Relaxed structures from a DFT study of the Σ13 (320)[001] symmetric tilt grain boundary in bcc Fe

They can include metastable forms and reference structures, such as a clean host or a free molecule. Learned potentials proposed many of the starting structures, and made any amorphous part.

One form of the boundary (Fe70, net moment 188 μB), relaxed in r2SCAN:
70
Lattice="2.8665 0 0 0 10.3353 0 0 0 28.3844" pbc="T T T"
Fe 1.327 3.071 0.586
Fe 2.793 5.107 0.661
Fe 0.667 0.936 1.679
Fe 2.104 9.232 1.708
Fe 0.631 7.22 1.795
Fe 1.665 5.174 2.682
Fe 0.245 3.15 2.869
Fe 1.932 1.15 3.614
Fe 0.538 9.455 3.764
Fe 1.932 7.456 4
Fe 0.379 5.475 4.627
Fe 1.814 3.484 4.983
Fe 0.445 1.511 5.524
Fe 1.902 9.821 5.789
Fe 0.455 7.828 6.084
Fe 1.856 5.861 6.571
Fe 0.42 3.881 7.007
Fe 1.872 1.906 7.473
Fe 0.448 10.237 7.787
Fe 1.874 8.24 8.098
Fe 0.426 6.264 8.541
Fe 1.861 4.285 8.986
Fe 0.448 2.316 9.466
Fe 1.888 0.324 9.779
Fe 0.438 8.644 10.071
Fe 1.837 6.667 10.539
Fe 0.406 4.682 10.936
Fe 1.907 2.714 11.52
Fe 0.5 0.717 11.788
Fe 1.892 9.021 12.004
Fe 0.329 7.04 12.598
Fe 1.75 5.033 12.87
Fe 0.573 3.033 13.677
Fe 2.041 1.027 13.831
Fe 0.56 9.328 13.917
Fe 1.539 7.265 14.778
Fe 0.073 5.229 14.853
Fe 0.763 1.103 15.9
Fe 2.199 9.399 15.871
Fe 2.235 3.115 15.988
Fe 1.202 5.161 16.874
Fe 2.622 7.185 17.061
Fe 0.935 9.185 17.806
Fe 2.328 0.88 17.957
Fe 0.934 2.879 18.192
Fe 2.488 4.861 18.819
Fe 1.052 6.852 19.175
Fe 2.422 8.825 19.716
Fe 0.964 0.515 19.981
Fe 2.412 2.507 20.277
Fe 1.011 4.474 20.763
Fe 2.447 6.454 21.199
Fe 0.995 8.429 21.666
Fe 2.419 0.098 21.979
Fe 0.993 2.095 22.29
Fe 2.441 4.071 22.733
Fe 1.006 6.05 23.178
Fe 2.419 8.02 23.658
Fe 0.978 10.011 23.972
Fe 2.428 1.692 24.263
Fe 1.029 3.668 24.731
Fe 2.46 5.653 25.128
Fe 0.959 7.621 25.712
Fe 2.367 9.619 25.98
Fe 0.974 1.314 26.196
Fe 2.537 3.295 26.79
Fe 1.117 5.302 27.062
Fe 2.294 7.302 27.869
Fe 0.826 9.308 28.023
Fe 2.306 1.007 28.109

One form of the boundary (Fe70, net moment 188 μB), relaxed in r2SCAN:
70
Lattice="2.8665 0 0 0 10.3353 0 0 0 28.3858" pbc="T T T"
Fe 0.44 7.262 0.211
Fe 1.858 9.239 0.654
Fe 0.427 0.884 1.099
Fe 1.88 2.854 1.579
Fe 0.454 4.846 1.894
Fe 1.87 6.861 2.185
Fe 0.403 8.839 2.651
Fe 1.839 0.489 3.05
Fe 0.473 2.457 3.633
Fe 1.932 4.455 3.903
Fe 0.458 6.487 4.118
Fe 1.762 8.469 4.709
Fe 0.317 0.14 4.985
Fe 2.005 2.142 5.787
Fe 0.606 4.148 5.947
Fe 1.991 6.182 6.032
Fe 0.108 8.246 6.886
Fe 1.508 10.282 6.968
Fe 2.195 4.075 8.016
Fe 0.763 6.114 7.986
Fe 0.801 2.063 8.097
Fe 2.638 0.017 8.988
Fe 1.191 8.328 9.17
Fe 2.367 6.327 9.921
Fe 0.894 4.297 10.072
Fe 2.367 2.297 10.304
Fe 1.056 0.315 10.932
Fe 2.487 8.658 11.287
Fe 0.989 6.684 11.831
Fe 2.397 4.658 12.096
Fe 0.979 2.665 12.39
Fe 2.445 0.697 12.877
Fe 1.015 9.052 13.313
Fe 2.429 7.076 13.78
Fe 0.986 5.071 14.094
Fe 2.427 3.074 14.404
Fe 1.008 1.096 14.847
Fe 2.44 9.452 15.292
Fe 0.986 7.482 15.772
Fe 2.412 5.49 16.087
Fe 0.996 3.474 16.378
Fe 2.463 1.496 16.844
Fe 1.028 9.846 17.243
Fe 2.393 7.878 17.826
Fe 0.935 5.88 18.096
Fe 2.409 3.849 18.311
Fe 1.104 1.867 18.902
Fe 2.55 10.195 19.178
Fe 0.861 8.194 19.98
Fe 2.26 6.188 20.139
Fe 0.876 4.154 20.225
Fe 2.758 2.089 21.079
Fe 1.359 0.053 21.161
Fe 2.103 4.221 22.179
Fe 0.672 6.26 22.209
Fe 2.065 8.272 22.29
Fe 0.229 10.318 23.18
Fe 1.675 2.007 23.363
Fe 0.5 4.008 24.114
Fe 1.972 6.039 24.264
Fe 0.499 8.038 24.497
Fe 1.81 10.021 25.125
Fe 0.38 1.677 25.48
Fe 1.878 3.651 26.024
Fe 0.469 5.677 26.289
Fe 1.887 7.67 26.583
Fe 0.422 9.639 27.07
Fe 1.852 1.284 27.505
Fe 0.438 3.26 27.973
Fe 1.88 5.264 28.287

One form of the boundary (Fe70, net moment 188.7 μB), relaxed in r2SCAN:
70
Lattice="2.8665 0 0 0 10.3353 0 0 0 28.418" pbc="T T T"
Fe 1.433 1.214 0.307
Fe 0 3.203 0.56
Fe 1.433 5.225 0.658
Fe 0 7.272 0.781
Fe 1.433 9.342 1.461
Fe 0 0.901 2.663
Fe 1.433 2.991 2.663
Fe 0 5.045 2.663
Fe 1.433 7.116 2.663
Fe 1.433 9.342 3.866
Fe 0 7.272 4.546
Fe 1.433 5.225 4.668
Fe 0 3.203 4.766
Fe 1.433 1.214 5.019
Fe 0 9.58 5.856
Fe 1.433 7.584 6.435
Fe 0 5.554 6.672
Fe 1.433 3.536 6.83
Fe 0 1.554 7.153
Fe 1.433 9.946 7.815
Fe 0 7.97 8.366
Fe 1.433 5.963 8.672
Fe 0 3.944 8.855
Fe 1.433 1.957 9.192
Fe 0 0 9.768
Fe 1.433 8.378 10.343
Fe 0 6.391 10.68
Fe 1.433 4.372 10.864
Fe 0 2.365 11.169
Fe 1.433 0.389 11.72
Fe 0 8.781 12.383
Fe 1.433 6.8 12.706
Fe 0 4.782 12.864
Fe 1.433 2.751 13.101
Fe 0 0.755 13.679
Fe 1.433 9.122 14.516
Fe 0 7.132 14.769
Fe 1.433 5.11 14.867
Fe 0 3.063 14.99
Fe 1.433 0.993 15.67
Fe 1.433 3.22 16.872
Fe 0 5.29 16.872
Fe 1.433 7.344 16.872
Fe 0 9.435 16.872
Fe 1.433 0.993 18.075
Fe 0 3.063 18.755
Fe 1.433 5.11 18.877
Fe 0 7.132 18.975
Fe 1.433 9.122 19.228
Fe 0 0.755 20.065
Fe 1.433 2.751 20.644
Fe 0 4.782 20.881
Fe 1.433 6.8 21.039
Fe 0 8.781 21.362
Fe 1.433 0.389 22.024
Fe 0 2.365 22.575
Fe 1.433 4.372 22.881
Fe 0 6.391 23.064
Fe 1.433 8.378 23.401
Fe 0 0 23.977
Fe 1.433 1.957 24.552
Fe 0 3.944 24.889
Fe 1.433 5.963 25.073
Fe 0 7.97 25.378
Fe 1.433 9.946 25.929
Fe 0 1.554 26.592
Fe 1.433 3.536 26.915
Fe 0 5.554 27.073
Fe 1.433 7.584 27.31
Fe 0 9.58 27.888

One form of the boundary (Fe64, net moment 171.9 μB), relaxed in r2SCAN:
64
Lattice="2.8665 0 0 0 10.3353 0 0 0 25.9993" pbc="T T T"
Fe 0.286 8.094 0.19
Fe 1.691 10.056 0.635
Fe 0.251 1.694 0.982
Fe 1.709 3.716 1.292
Fe 0.334 5.699 1.815
Fe 1.766 7.7 2.142
Fe 0.224 9.673 2.741
Fe 1.618 1.327 3.006
Fe 0.226 3.354 3.188
Fe 1.895 5.356 3.909
Fe 0.473 7.383 4.087
Fe 1.534 9.415 4.958
Fe 0.057 1.085 5.065
Fe 1.5 3.121 5.107
Fe 2.208 7.294 6.109
Fe 0.798 5.252 6.165
Fe 1.333 1.141 7.141
Fe 2.723 3.173 7.05
Fe 2.727 9.476 7.303
Fe 1.029 7.477 8.1
Fe 2.47 5.462 8.343
Fe 1.18 3.475 8.954
Fe 2.655 1.447 9.191
Fe 1.194 9.797 9.483
Fe 2.557 7.833 10.036
Fe 1.118 5.833 10.391
Fe 2.585 3.846 10.866
Fe 1.171 1.835 11.205
Fe 2.607 10.2 11.571
Fe 1.156 8.235 11.992
Fe 2.576 6.231 12.363
Fe 1.136 4.24 12.814
Fe 2.581 2.241 13.19
Fe 1.176 0.279 13.635
Fe 2.616 8.641 13.982
Fe 1.158 6.619 14.292
Fe 2.532 4.636 14.814
Fe 1.101 2.635 15.142
Fe 2.643 0.662 15.741
Fe 1.248 9.009 16.006
Fe 2.64 6.981 16.188
Fe 0.971 4.979 16.908
Fe 2.394 2.952 17.087
Fe 1.333 0.921 17.958
Fe 1.367 7.214 18.106
Fe 2.809 9.251 18.064
Fe 0.659 3.041 19.108
Fe 2.069 5.083 19.164
Fe 0.144 7.163 20.05
Fe 1.533 9.194 20.141
Fe 0.14 0.859 20.302
Fe 1.838 2.859 21.1
Fe 0.396 4.873 21.342
Fe 1.686 6.861 21.954
Fe 0.212 8.889 22.19
Fe 1.672 0.538 22.483
Fe 0.309 2.503 23.035
Fe 1.749 4.502 23.391
Fe 0.281 6.489 23.866
Fe 1.695 8.501 24.205
Fe 0.259 0.136 24.571
Fe 1.711 2.1 24.991
Fe 0.291 4.105 25.362
Fe 1.73 6.095 25.813

The cleaved cell (Fe70, net moment 189.6 μB), relaxed in r2SCAN:
70
Lattice="2.8665 0 0 0 10.3353 0 0 0 41.418" pbc="T T F"
Fe 1.435 6.899 7.011
Fe 0.002 4.912 7.312
Fe 1.435 2.894 7.633
Fe 0.002 0.89 7.988
Fe 1.435 9.216 8.378
Fe 0.002 7.256 8.894
Fe 1.435 5.257 9.274
Fe 0.002 3.254 9.588
Fe 1.435 1.248 9.943
Fe 0.002 9.601 10.385
Fe 1.435 7.634 10.884
Fe 0.002 5.645 11.262
Fe 1.435 3.64 11.577
Fe 0.002 1.636 11.922
Fe 1.435 9.988 12.375
Fe 0.002 8.019 12.872
Fe 1.435 6.038 13.259
Fe 0.002 4.032 13.553
Fe 1.435 2.021 13.887
Fe 0.002 0.034 14.355
Fe 1.435 8.41 14.893
Fe 0.002 6.44 15.275
Fe 1.435 4.429 15.526
Fe 0.002 2.404 15.83
Fe 1.435 0.41 16.323
Fe 0.002 8.8 16.96
Fe 1.435 6.827 17.312
Fe 0.002 4.814 17.508
Fe 1.435 2.775 17.746
Fe 0.002 0.769 18.286
Fe 1.435 9.134 19.107
Fe 0.002 7.149 19.382
Fe 1.435 5.128 19.498
Fe 0.002 3.075 19.621
Fe 1.435 0.997 20.281
Fe 1.435 3.224 21.493
Fe 0.002 5.297 21.494
Fe 1.435 7.348 21.491
Fe 0.002 9.435 21.483
Fe 1.435 0.989 22.693
Fe 0.002 3.06 23.363
Fe 1.435 5.11 23.491
Fe 0.002 7.13 23.604
Fe 1.435 9.115 23.863
Fe 0.002 0.744 24.683
Fe 1.435 2.744 25.236
Fe 0.002 4.779 25.485
Fe 1.435 6.792 25.676
Fe 0.002 8.764 26.012
Fe 1.435 0.373 26.639
Fe 0.002 2.364 27.151
Fe 1.435 4.382 27.468
Fe 0.002 6.388 27.712
Fe 1.435 8.36 28.074
Fe 0.002 10.32 28.595
Fe 1.435 1.967 29.093
Fe 0.002 3.972 29.448
Fe 1.435 5.975 29.733
Fe 0.002 7.957 30.09
Fe 1.435 9.931 30.551
Fe 0.002 1.569 31.061
Fe 1.435 3.567 31.432
Fe 0.002 5.573 31.743
Fe 1.435 7.562 32.086
Fe 0.002 9.549 32.529
Fe 1.435 1.179 33.055
Fe 0.002 3.204 33.392
Fe 1.435 5.201 33.707
Fe 0.002 7.202 34.05
Fe 1.435 9.172 34.407
